Relaxed point defects in SmCN2Cl (P21/m)

Each is one defect in a periodic cell, named by the atoms that it adds and removes. Nearby atoms may have rearranged, and its site needn't be the most stable one. Unless it was free, the lattice is the bulk crystal's, which may come from another functional.

N in place of one Sm atom (C16Cl16N33Sm15, charge -4), loosely relaxed in r2SCAN:
80
Lattice="1.2053 -7.623 -7.3277 -1.2053 -7.623 7.3277 -9.4278 0 -7.38" pbc="T T T"
Cl -7.451 -8.583 -10.652
Cl -7.528 -4.758 -10.729
Sm -4.733 -8.562 -9.124
N -6.169 -10.499 -8.543
N -6.164 -6.633 -8.513
C -7.375 -10.493 -8.405
C -7.367 -6.635 -8.378
C -7.329 -2.976 -8.401
C -2.058 -6.715 -8.33
N -8.55 -3.048 -8.253
N -8.6 -10.48 -8.241
N -3.295 -6.691 -8.208
N -8.594 -6.642 -8.203
N -8.465 -0.761 -6.564
N -4.844 -12.417 -6.491
N -0.061 -9.306 -6.486
N -4.997 -8.573 -6.518
N -4.916 -4.732 -6.501
N -7.171 -0.846 -6.516
C -6.089 -12.307 -6.312
C -1.164 -8.882 -6.261
C -6.222 -8.583 -6.319
C -6.146 -4.76 -6.317
N -7.263 -12.169 -6.173
N -7.343 -4.789 -6.16
N -7.418 -8.587 -6.14
N -2.314 -8.527 -6.061
N -2.105 -4.794 -6.134
Sm -8.892 -10.587 -5.601
Sm -3.613 -10.479 -5.639
Sm -8.861 -6.655 -5.595
Sm -3.567 -6.636 -5.58
Sm -8.857 -2.788 -5.598
Sm -3.495 -2.82 -5.623
Cl -6.047 -6.655 -3.967
Cl -5.989 -2.821 -3.995
Cl -5.934 -14.251 -3.923
Cl -5.982 -10.472 -3.911
Cl -0.738 -6.715 -3.886
Cl -0.692 -10.464 -3.831
Cl -8.709 -4.721 -3.47
Cl -8.716 -8.586 -3.369
Cl -3.515 -8.54 -3.369
Cl -3.476 -4.778 -3.419
Cl -3.464 -0.935 -3.428
Cl -3.372 -12.364 -3.348
Sm -5.882 -12.381 -1.756
Sm -0.556 -4.758 -1.838
Sm -0.652 -12.341 -1.72
Sm -5.916 -8.547 -1.666
Sm -0.493 -8.533 -1.748
Sm -5.887 -4.738 -1.727
N -2.116 -2.966 -1.369
N -7.328 -10.512 -1.192
N -2.083 -10.321 -1.224
N -2.029 -6.658 -1.171
N -7.312 -6.592 -1.213
C -8.53 -6.473 -1.185
N -9.743 -6.376 -1.205
N -2.055 -14.349 -1.099
C -3.276 -10.4 -1.063
C -3.295 -2.892 -1.147
C -3.232 -6.641 -1.045
N -4.502 -10.482 -0.881
N -4.463 -6.626 -0.887
N -4.525 -2.821 -0.908
N -0.927 -12.143 0.723
N -5.929 -8.539 0.818
N -0.769 -8.544 0.86
N -0.806 -4.78 0.857
C -2.112 -12.298 0.981
C -1.996 -8.553 1.029
C -7.203 -8.469 0.963
C -2.029 -4.725 1.034
N -3.198 -8.561 1.166
N -3.233 -4.678 1.191
Sm -4.691 -6.663 1.73
Cl -1.904 -10.473 3.369
Cl -1.902 -6.649 3.377
Sm -1.484 -8.486 6.167

N in place of one Sm atom (C16Cl16N33Sm15, charge -6), loosely relaxed in r2SCAN:
80
Lattice="1.2053 -7.623 -7.3277 -1.2053 -7.623 7.3277 -9.4278 0 -7.38" pbc="T T T"
Cl -7.655 -4.78 -10.797
Cl -7.485 -8.557 -10.702
Sm -4.73 -8.583 -9.104
N -6.2 -10.49 -8.571
N -6.178 -6.657 -8.489
C -7.35 -3.063 -8.451
C -7.406 -10.471 -8.435
C -7.383 -6.635 -8.378
N -8.63 -10.439 -8.274
C -2.047 -6.743 -8.298
N -8.571 -3.043 -8.292
N -3.285 -6.752 -8.17
N -8.612 -6.624 -8.222
N -8.154 -0.636 -6.784
N -4.891 -12.35 -6.534
N -4.988 -8.613 -6.499
N -4.869 -4.797 -6.466
N -6.95 -1.133 -6.516
N 0.078 -9.128 -6.386
C -6.133 -12.257 -6.346
C -6.212 -8.6 -6.302
C -6.102 -4.79 -6.317
N -7.306 -12.129 -6.185
C -1.081 -8.842 -6.227
N -7.304 -4.8 -6.197
N -7.41 -8.578 -6.131
N -2.27 -8.596 -6.079
N -2.079 -4.907 -6.116
Sm -8.605 -2.628 -5.735
Sm -8.914 -10.561 -5.614
Sm -3.575 -10.542 -5.591
Sm -8.865 -6.598 -5.593
Sm -3.426 -2.86 -5.56
Sm -3.556 -6.708 -5.549
Cl -6.042 -6.639 -3.989
Cl -5.969 -10.528 -3.894
Cl -0.799 -6.73 -3.87
Cl -5.963 -2.856 -3.936
Cl -6.033 -14.225 -3.829
Cl -0.796 -10.418 -3.842
Cl -8.77 -4.591 -3.589
Cl -8.7 -8.601 -3.352
Cl -3.561 -8.565 -3.377
Cl -3.436 -4.813 -3.353
Cl -3.496 -0.913 -3.378
Cl -3.364 -12.434 -3.325
Sm -0.737 -12.283 -1.782
Sm -0.613 -4.735 -1.798
Sm -5.821 -12.425 -1.708
Sm -0.521 -8.515 -1.737
Sm -5.881 -4.73 -1.736
Sm -6.077 -8.607 -1.445
N -7.389 -6.483 -1.376
N -7.354 -10.684 -1.275
C -8.591 -6.325 -1.286
N -9.8 -6.185 -1.261
N -2.109 -2.903 -1.287
N -2.084 -10.257 -1.189
N -2.101 -6.681 -1.158
N -2.049 -14.332 -1.074
C -3.276 -10.398 -1.051
C -3.295 -2.856 -1.095
C -3.302 -6.693 -1.021
N -4.489 -10.553 -0.884
N -4.537 -6.691 -0.885
N -4.529 -2.816 -0.886
N -0.934 -12.109 0.701
C -6.988 -8.118 0.846
N -0.824 -4.797 0.816
N -5.873 -8.913 0.917
N -0.743 -8.504 0.874
C -2.1 -12.34 0.982
C -2.047 -4.756 1.028
C -1.972 -8.508 1.071
N -3.164 -8.525 1.236
N -3.249 -4.724 1.202
Sm -5.034 -6.86 1.603
Cl -1.944 -10.463 3.378
Cl -1.834 -6.651 3.428
Sm -1.374 -8.368 6.23

N in place of one Sm atom (C16Cl16N33Sm15, charge -1, atomic moments summing to 0.7 μB), loosely relaxed in r2SCAN:
80
Lattice="1.2053 -7.623 -7.3277 -1.2053 -7.623 7.3277 -9.4278 0 -7.38" pbc="T T T"
Cl -7.517 -4.653 -10.655
Cl -7.476 -8.657 -10.622
Sm -4.772 -8.592 -9.079
N -6.193 -6.657 -8.508
N -6.191 -10.56 -8.444
C -7.397 -6.643 -8.382
C -2.084 -6.624 -8.405
C -7.383 -2.803 -8.429
C -7.402 -10.526 -8.347
N -8.612 -2.818 -8.273
N -8.631 -10.498 -8.201
N -8.624 -6.637 -8.2
N -3.305 -6.643 -8.188
N 0.265 -8.77 -6.628
N -4.932 -8.542 -6.49
N -4.878 -4.741 -6.479
N -5.233 -12.577 -6.4
C -0.921 -8.678 -6.357
C -6.435 -12.663 -6.284
C -6.161 -8.518 -6.321
C -6.114 -4.72 -6.307
N -7.675 -12.457 -6.226
N -7.363 -8.498 -6.187
N -7.319 -4.701 -6.178
N -7.24 -1.119 -6.181
N -8.778 -13.298 -6.097
N -2.122 -8.607 -6.117
N -1.671 -4.973 -6.123
Sm -3.564 -10.459 -5.652
Sm -8.851 -6.57 -5.675
Sm -8.857 -2.694 -5.656
Sm -3.488 -6.71 -5.608
Sm -3.478 -2.849 -5.624
Sm -8.806 -10.34 -5.534
Cl -6.071 -10.48 -4.047
Cl -5.995 -6.672 -3.963
Cl -5.945 -14.339 -3.88
Cl -0.712 -10.449 -3.919
Cl -5.936 -2.886 -3.901
Cl -0.694 -6.756 -3.803
Cl -8.781 -8.509 -3.491
Cl -3.389 -4.804 -3.485
Cl -8.73 -4.698 -3.476
Cl -3.467 -12.332 -3.444
Cl -3.481 -8.616 -3.363
Cl -3.375 -0.972 -3.386
Sm -5.986 -12.384 -1.775
Sm -0.574 -12.394 -1.847
Sm -5.972 -4.806 -1.791
Sm -0.563 -4.766 -1.765
Sm -5.881 -8.568 -1.662
Sm -0.544 -8.564 -1.724
N -2.088 -14.229 -1.259
N -9.852 -6.681 -1.269
N -2.165 -2.947 -1.291
N -7.379 -10.42 -1.228
C -8.629 -6.709 -1.244
N -7.405 -6.718 -1.244
N -2.029 -10.535 -1.135
N -2.092 -6.659 -1.142
C -3.353 -2.947 -1.08
C -3.235 -10.554 -1.011
C -3.293 -6.626 -1.013
N -4.583 -2.941 -0.854
N -4.467 -10.569 -0.845
N -4.529 -6.605 -0.842
N -0.847 -4.708 0.844
N -0.438 -12.455 0.906
N -6.008 -8.592 0.879
N -0.785 -8.541 0.868
C -7.262 -8.663 1.038
C -2.015 -8.559 1.024
C -2.076 -4.711 1.019
C -1.689 -12.668 1.143
N -3.22 -8.579 1.152
N -3.281 -4.719 1.18
Sm -4.71 -6.707 1.757
Cl -1.903 -10.485 3.318
Cl -1.95 -6.627 3.289
Sm -1.855 -8.576 5.601

N in place of one Sm atom (C16Cl16N33Sm15, charge -3, atomic moments summing to 0.7 μB), loosely relaxed in r2SCAN:
80
Lattice="1.2053 -7.623 -7.3277 -1.2053 -7.623 7.3277 -9.4278 0 -7.38" pbc="T T T"
Cl -7.496 -8.591 -10.739
Cl -7.518 -4.746 -10.705
Sm -4.731 -8.559 -9.124
N -6.173 -10.482 -8.564
N -6.174 -6.65 -8.524
C -7.381 -10.486 -8.426
C -7.378 -6.655 -8.391
C -7.366 -2.943 -8.377
N -8.606 -10.485 -8.262
C -2.072 -6.705 -8.335
N -8.604 -6.661 -8.213
N -3.307 -6.672 -8.201
N -8.59 -3.041 -8.236
N -8.282 -0.943 -6.673
N -4.835 -12.426 -6.486
N 0.027 -9.151 -6.474
N -4.982 -8.567 -6.513
N -4.931 -4.729 -6.491
C -6.082 -12.318 -6.314
C -1.117 -8.823 -6.26
C -6.206 -8.586 -6.319
C -6.16 -4.759 -6.308
N -7.259 -12.182 -6.185
N -7.359 -4.79 -6.154
N -7.403 -8.601 -6.144
N -2.285 -8.542 -6.071
N -2.101 -4.786 -6.127
Sm -8.871 -10.596 -5.604
Sm -3.621 -10.475 -5.642
Sm -8.855 -6.692 -5.617
Sm -3.556 -6.635 -5.581
Sm -3.456 -2.843 -5.595
Sm -8.951 -2.903 -5.54
Cl -6.038 -6.653 -3.977
Cl -6.019 -2.805 -4.03
Cl -5.927 -14.246 -3.925
Cl -5.997 -10.466 -3.905
Cl -0.756 -6.702 -3.899
Cl -0.73 -10.491 -3.85
Cl -8.742 -4.754 -3.457
Cl -8.716 -8.587 -3.379
Cl -3.517 -8.546 -3.38
Cl -3.481 -4.765 -3.403
Cl -3.457 -0.948 -3.411
Cl -3.389 -12.345 -3.339
Sm -0.577 -4.782 -1.819
Sm -5.917 -12.367 -1.732
Sm -0.656 -12.355 -1.695
Sm -5.912 -8.516 -1.731
Sm -0.518 -8.537 -1.749
Sm -5.883 -4.729 -1.72
N -2.109 -2.936 -1.317
N -2.105 -10.338 -1.225
N -2.041 -6.672 -1.161
N -7.336 -6.58 -1.242
C -8.555 -6.496 -1.187
N -9.775 -6.44 -1.168
N -2.069 -14.352 -1.114
N -7.367 -10.444 -1.145
C -3.3 -10.393 -1.058
C -3.294 -2.875 -1.118
C -3.245 -6.653 -1.045
N -4.528 -10.454 -0.873
N -4.476 -6.633 -0.891
N -4.527 -2.816 -0.903
N -0.92 -12.149 0.738
N -5.864 -8.504 0.842
N -8.265 -8.279 0.764
N -0.756 -8.569 0.856
N -0.817 -4.803 0.864
C -2.106 -12.296 0.992
C -1.98 -8.57 1.039
C -7.103 -8.487 0.998
C -2.039 -4.738 1.037
N -3.181 -8.569 1.192
N -3.241 -4.676 1.19
Sm -4.618 -6.628 1.762
Cl -1.906 -10.457 3.407
Cl -1.92 -6.668 3.391
Sm -1.561 -8.523 6.036

N in place of one Sm atom (C16Cl16N33Sm15, charge -5, atomic moments summing to 0.7 μB), loosely relaxed in r2SCAN:
80
Lattice="1.2053 -7.623 -7.3277 -1.2053 -7.623 7.3277 -9.4278 0 -7.38" pbc="T T T"
Cl -7.65 -4.759 -10.782
Cl -7.478 -8.555 -10.713
Sm -4.743 -8.573 -9.096
N -6.194 -10.478 -8.565
N -6.182 -6.646 -8.471
C -7.4 -10.463 -8.428
C -7.388 -6.627 -8.366
C -7.355 -3.032 -8.438
N -8.624 -10.442 -8.267
C -2.046 -6.743 -8.305
N -8.577 -3.044 -8.274
N -3.282 -6.74 -8.165
N -8.618 -6.617 -8.214
N -8.172 -0.731 -6.77
N -4.899 -12.354 -6.537
N -4.989 -8.602 -6.488
N -4.89 -4.777 -6.46
N -6.969 -1.119 -6.482
N 0.064 -9.113 -6.432
C -6.141 -12.26 -6.342
C -6.215 -8.595 -6.296
C -6.122 -4.779 -6.302
N -7.313 -12.133 -6.179
C -1.094 -8.835 -6.244
N -7.323 -4.792 -6.173
N -7.413 -8.579 -6.126
N -2.278 -8.593 -6.071
N -2.094 -4.856 -6.122
Sm -8.709 -2.693 -5.682
Sm -8.928 -10.558 -5.616
Sm -3.577 -10.541 -5.616
Sm -3.545 -6.687 -5.557
Sm -8.872 -6.615 -5.601
Sm -3.442 -2.85 -5.604
Cl -6.031 -6.658 -3.975
Cl -5.966 -2.85 -3.967
Cl -5.966 -10.524 -3.898
Cl -0.713 -10.444 -3.857
Cl -0.807 -6.718 -3.896
Cl -6.018 -14.18 -3.803
Cl -8.701 -4.648 -3.513
Cl -8.686 -8.603 -3.356
Cl -3.554 -8.573 -3.371
Cl -3.474 -4.785 -3.373
Cl -3.501 -0.915 -3.43
Cl -3.361 -12.408 -3.324
Sm -0.698 -12.302 -1.764
Sm -0.62 -4.734 -1.798
Sm -5.831 -12.415 -1.693
Sm -0.516 -8.521 -1.733
Sm -5.921 -4.74 -1.741
Sm -5.978 -8.622 -1.627
N -2.113 -2.888 -1.302
N -7.357 -10.615 -1.242
N -2.072 -10.279 -1.209
N -2.089 -6.667 -1.161
N -7.362 -6.605 -1.247
C -8.572 -6.435 -1.2
N -9.777 -6.258 -1.228
N -2.046 -14.349 -1.091
C -3.264 -10.404 -1.064
C -3.3 -2.858 -1.112
C -3.292 -6.667 -1.039
N -4.481 -10.537 -0.891
N -4.527 -6.663 -0.912
N -4.535 -2.833 -0.902
N -0.935 -12.12 0.705
N -5.861 -8.804 0.776
N -0.754 -8.507 0.871
N -0.82 -4.768 0.862
C -2.109 -12.319 0.979
C -7.007 -8.143 0.956
C -2.048 -4.752 1.049
C -1.984 -8.511 1.057
N -3.178 -8.527 1.212
N -3.253 -4.741 1.204
Sm -4.984 -6.796 1.605
Cl -1.946 -10.438 3.371
Cl -1.825 -6.668 3.439
Sm -1.42 -8.418 6.151

N in place of one C atom (C15Cl16N33Sm16, charge +1), loosely relaxed in r2SCAN:
80
Lattice="1.2053 -7.623 -7.3277 -1.2053 -7.623 7.3277 -9.4278 0 -7.38" pbc="T T T"
Sm -7.625 -6.674 -12.968
Cl -7.561 -8.57 -10.735
Cl -7.558 -4.772 -10.737
Sm -4.637 -8.635 -9.101
N -6.191 -10.469 -8.552
N -6.264 -6.664 -8.538
C -7.396 -10.469 -8.414
N -7.421 -6.667 -8.415
C -2.095 -6.669 -8.392
C -7.397 -2.874 -8.413
N -8.596 -6.672 -8.271
N -8.627 -10.472 -8.243
N -3.328 -6.671 -8.224
N -8.629 -2.879 -8.242
N -4.911 -12.384 -6.489
N -4.918 -8.556 -6.521
N 0.406 -8.582 -6.462
N -4.916 -4.78 -6.521
C -6.141 -12.385 -6.308
C -0.825 -8.586 -6.293
C -6.148 -8.541 -6.34
C -6.146 -4.802 -6.34
N -7.344 -12.384 -6.16
N -2.03 -8.588 -6.158
N -7.353 -8.519 -6.199
N -7.351 -4.828 -6.199
N -2.03 -4.759 -6.16
N -7.348 -0.959 -6.163
Sm -8.825 -10.472 -5.672
Sm -8.821 -2.874 -5.668
Sm -3.503 -10.487 -5.628
Sm -3.491 -6.681 -5.622
Sm -3.506 -2.847 -5.624
Sm -8.84 -6.672 -5.531
Cl -5.999 -10.456 -3.982
Cl -0.672 -10.516 -3.955
Cl -5.979 -6.671 -3.955
Cl -5.999 -2.888 -3.98
Cl -6.029 -14.283 -3.915
Cl -0.686 -6.669 -3.944
Cl -3.431 -12.387 -3.415
Cl -8.736 -8.588 -3.419
Cl -3.421 -8.587 -3.407
Cl -8.741 -4.753 -3.416
Cl -3.418 -4.755 -3.403
Cl -3.425 -0.955 -3.42
Sm -5.845 -12.32 -1.774
Sm -0.678 -8.629 -1.78
Sm -0.677 -4.702 -1.783
Sm -0.586 -12.398 -1.707
Sm -5.924 -8.557 -1.748
Sm -5.925 -4.779 -1.748
N -2.095 -14.291 -1.196
N -7.398 -10.49 -1.225
N -2.082 -10.499 -1.2
N -7.399 -6.667 -1.215
N -2.065 -6.667 -1.22
N -2.081 -2.836 -1.203
C -3.284 -10.485 -1.06
C -8.601 -6.669 -1.069
C -3.269 -6.668 -1.068
C -3.284 -2.855 -1.062
N -4.513 -10.475 -0.889
N -9.831 -6.673 -0.894
N -4.498 -6.671 -0.887
N -4.513 -2.872 -0.891
N -6.12 -8.569 0.835
N -0.787 -8.534 0.842
N -0.79 -4.799 0.838
N -0.8 -12.375 0.864
C -2.031 -12.379 1.033
C -7.35 -8.576 1.016
C -2.019 -8.552 1.021
C -2.021 -4.787 1.019
N -3.222 -8.571 1.169
N -3.225 -4.772 1.165
Sm -4.714 -6.677 1.692
Cl -1.879 -10.446 3.371
Cl -1.888 -6.668 3.408
Sm -1.791 -8.562 5.62

Sm in place of one Cl atom (C16Cl15N32Sm17, charge +4), loosely relaxed in r2SCAN:
80
Lattice="1.2053 -7.623 -7.3277 -1.2053 -7.623 7.3277 -9.4278 0 -7.38" pbc="T T T"
Sm -8.056 -6.652 -13.261
Sm -5.19 -7.486 -11.434
Cl -7.701 -8.523 -11.02
Cl -7.6 -4.77 -10.857
N -5.968 -6.9 -9.13
C -7.165 -6.833 -8.767
N -6.099 -10.361 -8.457
Sm -4.294 -8.681 -8.397
N -8.333 -6.745 -8.424
C -7.4 -2.76 -8.422
C -7.308 -10.403 -8.347
C -2.042 -6.516 -8.27
N -8.629 -2.801 -8.282
N -8.544 -10.459 -8.192
N -3.266 -6.497 -8.041
N 0.252 -8.673 -6.575
N -4.889 -12.458 -6.53
C -0.981 -8.671 -6.424
N -4.921 -4.729 -6.416
N -2.191 -8.65 -6.303
C -6.159 -4.738 -6.29
N -7.357 -8.513 -6.153
C -6.154 -8.525 -6.162
N -4.907 -8.537 -6.192
N -7.367 -4.748 -6.233
N -7.395 -0.916 -6.191
C -5.953 -12.896 -6.098
N -2.019 -4.636 -6.115
Sm -8.895 -2.883 -5.742
N -6.987 -13.354 -5.619
Sm -8.86 -10.365 -5.599
Sm -8.798 -6.635 -5.624
Sm -3.529 -2.83 -5.601
Sm -3.548 -10.569 -5.456
Sm -3.446 -6.593 -5.461
Cl -6.119 -10.504 -3.994
Cl -0.841 -6.672 -4.029
Cl -6.015 -6.593 -3.979
Cl -6.106 -2.692 -3.956
Cl -0.774 -10.478 -3.948
Cl -4.082 -12.854 -3.578
Cl -8.781 -8.497 -3.45
Cl -8.746 -4.695 -3.461
Cl -3.436 -8.599 -3.375
Cl -3.502 -4.649 -3.415
Cl -3.715 -0.763 -3.43
Sm -5.919 -8.511 -1.88
Sm -0.526 -12.32 -1.756
Sm -5.971 -4.746 -1.769
Sm -0.509 -4.745 -1.8
Sm -0.606 -8.586 -1.732
Sm -5.968 -12.251 -1.524
N -2.111 -10.503 -1.276
N -7.41 -6.666 -1.262
N -2.051 -2.888 -1.277
N -2.054 -14.183 -1.157
N -7.394 -10.337 -1.174
C -3.216 -6.641 -1.164
N -2.004 -6.637 -1.237
C -3.307 -10.471 -1.092
C -8.608 -6.644 -1.115
N -4.45 -6.654 -1.005
N -9.845 -6.623 -0.952
C -3.227 -3.008 -1.033
N -4.535 -10.421 -0.883
N -4.441 -3.11 -0.774
N -0.802 -12.194 0.812
N -0.75 -8.54 0.823
N -0.743 -4.801 0.766
C -7.397 -8.509 0.904
N -6.169 -8.371 0.948
C -2.034 -12.213 1.023
C -1.975 -8.619 0.996
C -1.956 -4.722 1.004
N -3.178 -8.685 1.133
N -3.145 -4.655 1.227
Sm -4.345 -6.655 1.455
Cl -1.982 -6.63 3.346
Cl -1.923 -10.403 3.389
Sm -1.821 -8.543 5.531

Sm in place of one Cl atom (C16Cl15N32Sm17, charge +3, atomic moments summing to 0.7 μB), loosely relaxed in r2SCAN:
80
Lattice="1.2053 -7.623 -7.3277 -1.2053 -7.623 7.3277 -9.4278 0 -7.38" pbc="T T T"
Sm -8.076 -6.667 -13.34
Sm -5.597 -7.056 -11.408
Cl -7.807 -8.585 -10.932
Cl -7.439 -4.884 -10.775
N -6.064 -6.877 -8.94
Sm -4.303 -8.647 -8.654
C -7.259 -6.825 -8.612
N -6.097 -10.384 -8.472
C -7.305 -10.417 -8.378
C -7.394 -2.755 -8.392
N -8.445 -6.749 -8.312
C -2.031 -6.506 -8.28
N -8.623 -2.813 -8.263
N -8.542 -10.467 -8.23
N -3.25 -6.507 -8.029
N -4.876 -12.463 -6.565
N 0.285 -8.716 -6.622
C -0.941 -8.686 -6.425
N -4.917 -4.714 -6.359
C -6.06 -12.658 -6.262
N -2.14 -8.64 -6.258
N -4.866 -8.537 -6.337
N -7.311 -8.542 -6.173
C -6.107 -8.538 -6.248
N -7.364 -4.736 -6.199
C -6.156 -4.722 -6.241
N -2.025 -4.634 -6.116
N -7.378 -0.789 -6.116
N -7.226 -12.85 -5.939
Sm -8.881 -2.863 -5.73
Sm -8.711 -10.486 -5.649
Sm -3.555 -10.532 -5.566
Sm -8.78 -6.682 -5.635
Sm -3.446 -6.626 -5.487
Sm -3.522 -2.811 -5.544
Cl -6.049 -10.466 -3.966
Cl -0.797 -10.522 -3.959
Cl -6.011 -6.635 -3.984
Cl -0.82 -6.631 -4.011
Cl -6.044 -2.495 -3.872
Cl -4.362 -13.081 -3.623
Cl -8.761 -8.558 -3.476
Cl -8.703 -4.691 -3.466
Cl -3.423 -8.6 -3.385
Cl -3.518 -4.675 -3.41
Cl -3.325 -0.931 -3.344
Sm -0.492 -12.325 -1.776
Sm -5.908 -8.518 -1.848
Sm -5.963 -4.737 -1.787
Sm -0.639 -8.62 -1.727
Sm -0.495 -4.776 -1.734
Sm -5.971 -12.245 -1.437
N -2.12 -10.543 -1.298
N -7.413 -6.674 -1.279
N -2.045 -14.158 -1.18
C -8.615 -6.683 -1.164
N -2.012 -6.65 -1.207
N -2.035 -2.97 -1.248
C -3.311 -10.495 -1.094
N -7.388 -10.329 -1.142
C -3.224 -6.653 -1.139
N -9.855 -6.686 -1.036
N -4.457 -6.665 -0.987
C -3.218 -3.03 -1.025
N -4.534 -10.427 -0.867
N -4.439 -3.069 -0.785
N -0.813 -12.178 0.788
N -0.718 -8.615 0.837
N -0.752 -4.797 0.819
C -2.042 -12.203 1.006
C -1.942 -8.673 1.013
C -7.37 -8.426 1.017
N -6.138 -8.391 0.95
C -1.971 -4.74 1.035
N -3.148 -8.709 1.144
N -3.166 -4.693 1.237
Sm -4.385 -6.708 1.487
Cl -1.933 -6.618 3.322
Cl -1.783 -10.544 3.407
Sm -1.872 -8.592 5.476

Sm in place of one N atom (C16Cl16N31Sm17, charge -2, atomic moments summing to 1.2 μB), loosely relaxed in r2SCAN:
80
Lattice="1.2053 -7.623 -7.3277 -1.2053 -7.623 7.3277 -9.4278 0 -7.38" pbc="T T T"
Sm -7.625 -6.738 -12.987
Cl -7.6 -8.591 -10.763
Cl -7.482 -4.837 -10.799
Sm -4.649 -8.597 -8.983
N -6.184 -10.5 -8.456
N -8.909 -6.932 -8.473
C -7.378 -2.787 -8.492
C -7.396 -10.526 -8.414
C -2.02 -6.678 -8.395
N -8.628 -10.55 -8.307
N -8.596 -2.809 -8.284
N -3.245 -6.695 -8.21
C -7.878 -6.316 -8.049
N -4.685 -4.819 -6.617
N -4.95 -8.602 -6.453
N 0.419 -8.583 -6.524
N -4.894 -12.397 -6.445
C -6.123 -12.442 -6.286
C -6.184 -8.79 -6.317
C -0.803 -8.616 -6.342
Sm -6.42 -6.301 -6.336
N -7.326 -12.48 -6.169
N -7.394 -8.68 -6.192
N -2.008 -8.634 -6.191
N -1.896 -4.674 -6.181
C -5.65 -3.891 -6.201
N -6.928 -4.055 -6.081
N -7.333 -0.934 -6.135
Sm -9.433 -6.891 -6.015
Sm -3.243 -6.559 -5.658
Sm -8.787 -2.902 -5.664
Sm -3.576 -2.895 -5.676
Sm -8.814 -10.584 -5.622
Sm -3.498 -10.491 -5.588
Cl -0.728 -6.668 -4.074
Cl -0.719 -10.574 -3.999
Cl -5.983 -10.453 -3.971
Cl -6.062 -14.347 -3.783
Cl -5.83 -6.705 -3.748
Cl -5.969 -2.747 -3.672
Cl -8.827 -8.514 -3.573
Cl -8.721 -4.869 -3.547
Cl -3.493 -12.412 -3.428
Cl -3.341 -8.591 -3.412
Cl -3.415 -4.742 -3.438
Cl -3.374 -0.958 -3.357
Sm -0.71 -8.663 -1.874
Sm -0.51 -12.432 -1.779
Sm -5.918 -12.353 -1.699
Sm -5.861 -8.569 -1.665
Sm -0.448 -4.837 -1.748
Sm -5.895 -4.729 -1.683
N -7.386 -10.386 -1.353
N -2.101 -10.668 -1.309
N -2.021 -14.286 -1.198
N -7.385 -6.662 -1.22
N -2.111 -6.675 -1.194
N -2.066 -2.89 -1.222
C -3.289 -10.565 -1.128
C -8.588 -6.704 -1.106
N -9.819 -6.739 -0.952
C -3.309 -6.647 -1.027
C -3.257 -2.884 -1.029
N -4.512 -10.457 -0.94
N -4.531 -6.629 -0.818
N -4.483 -2.873 -0.801
N -0.938 -9.011 0.735
N -0.686 -12.438 0.802
N -0.844 -4.7 0.764
N -6.114 -8.459 0.859
C -1.908 -12.361 0.988
C -2.136 -8.78 0.962
C -7.338 -8.53 1.043
C -2.068 -4.732 0.968
N -3.307 -8.544 1.146
N -3.261 -4.77 1.168
Sm -4.725 -6.687 1.759
Cl -1.832 -10.541 3.409
Cl -2.036 -6.667 3.366
Sm -1.81 -8.619 5.542

Sm in place of one N atom (C16Cl16N31Sm17, charge -4, atomic moments summing to 1.2 μB), relaxed in r2SCAN:
80
Lattice="1.2053 -7.623 -7.3277 -1.2053 -7.623 7.3277 -9.4278 0 -7.38" pbc="T T T"
Sm -7.622 -6.718 -13.053
Cl -7.438 -8.904 -11.163
Cl -7.533 -4.73 -10.792
Sm -7.606 -7.066 -9.24
Sm -4.567 -8.533 -8.951
Sm -4.871 -4.75 -8.853
N -6.244 -10.454 -8.594
C -7.468 -2.788 -8.507
C -7.448 -10.467 -8.448
C -1.916 -6.581 -8.45
N -8.704 -2.829 -8.404
N -8.676 -10.497 -8.263
N -3.135 -6.568 -8.32
N -5.594 -6.797 -7.98
C -6.618 -6.001 -7.427
N 0.306 -8.429 -6.588
C -6.298 -4.898 -6.58
N -4.943 -12.366 -6.486
N -4.948 -8.891 -6.354
C -0.915 -8.452 -6.363
N -4.953 -4.552 -6.424
N -7.379 -0.93 -6.382
C -6.172 -12.364 -6.329
C -6.179 -8.812 -6.308
N -7.388 -8.701 -6.294
N -7.38 -12.369 -6.209
N -2.113 -8.485 -6.166
N -2.054 -4.907 -6.09
Sm -3.942 -6.616 -6.012
N -7.352 -4.315 -6.004
Sm -8.527 -6.472 -5.933
Sm -8.956 -2.916 -5.908
Sm -8.923 -10.467 -5.716
Sm -3.594 -2.94 -5.608
Sm -3.442 -10.513 -5.528
Cl -0.825 -10.475 -3.987
Cl -6.065 -6.654 -3.987
Cl -6.12 -14.347 -3.946
Cl -6.001 -10.515 -3.904
Cl -0.47 -6.8 -3.759
Cl -5.833 -2.806 -3.824
Cl -3.489 -12.447 -3.478
Cl -8.769 -8.551 -3.535
Cl -3.461 -8.542 -3.361
Cl -3.387 -4.819 -3.374
Cl -8.801 -4.738 -3.432
Cl -3.356 -0.899 -3.38
Sm -0.524 -12.387 -1.809
Sm -5.925 -8.578 -1.773
Sm -0.742 -4.757 -1.781
Sm -5.952 -4.707 -1.772
Sm -1 -8.623 -1.608
N -1.923 -14.235 -1.255
N -7.474 -10.338 -1.284
N -7.385 -6.648 -1.265
N -2.144 -10.752 -1.157
N -2.217 -6.579 -1.18
N -2.084 -2.773 -1.164
C -8.589 -6.659 -1.142
C -3.34 -10.605 -1.027
N -9.814 -6.672 -0.973
C -3.414 -6.617 -1.043
C -3.281 -2.858 -0.996
N -4.554 -10.454 -0.863
N -4.641 -6.648 -0.879
N -4.5 -2.932 -0.793
N -6.137 -8.584 0.835
N -0.867 -4.841 0.765
N -0.829 -12.451 0.893
C -7.379 -8.581 0.921
N -0.872 -8.604 0.878
C -2.099 -8.563 1.036
C -2.084 -4.85 0.977
C -2.062 -12.499 1.074
N -3.308 -8.527 1.162
N -3.283 -4.852 1.155
Sm -4.785 -6.698 1.714
Cl -1.926 -10.491 3.322
Cl -1.901 -6.646 3.359
Sm -1.811 -8.539 5.488
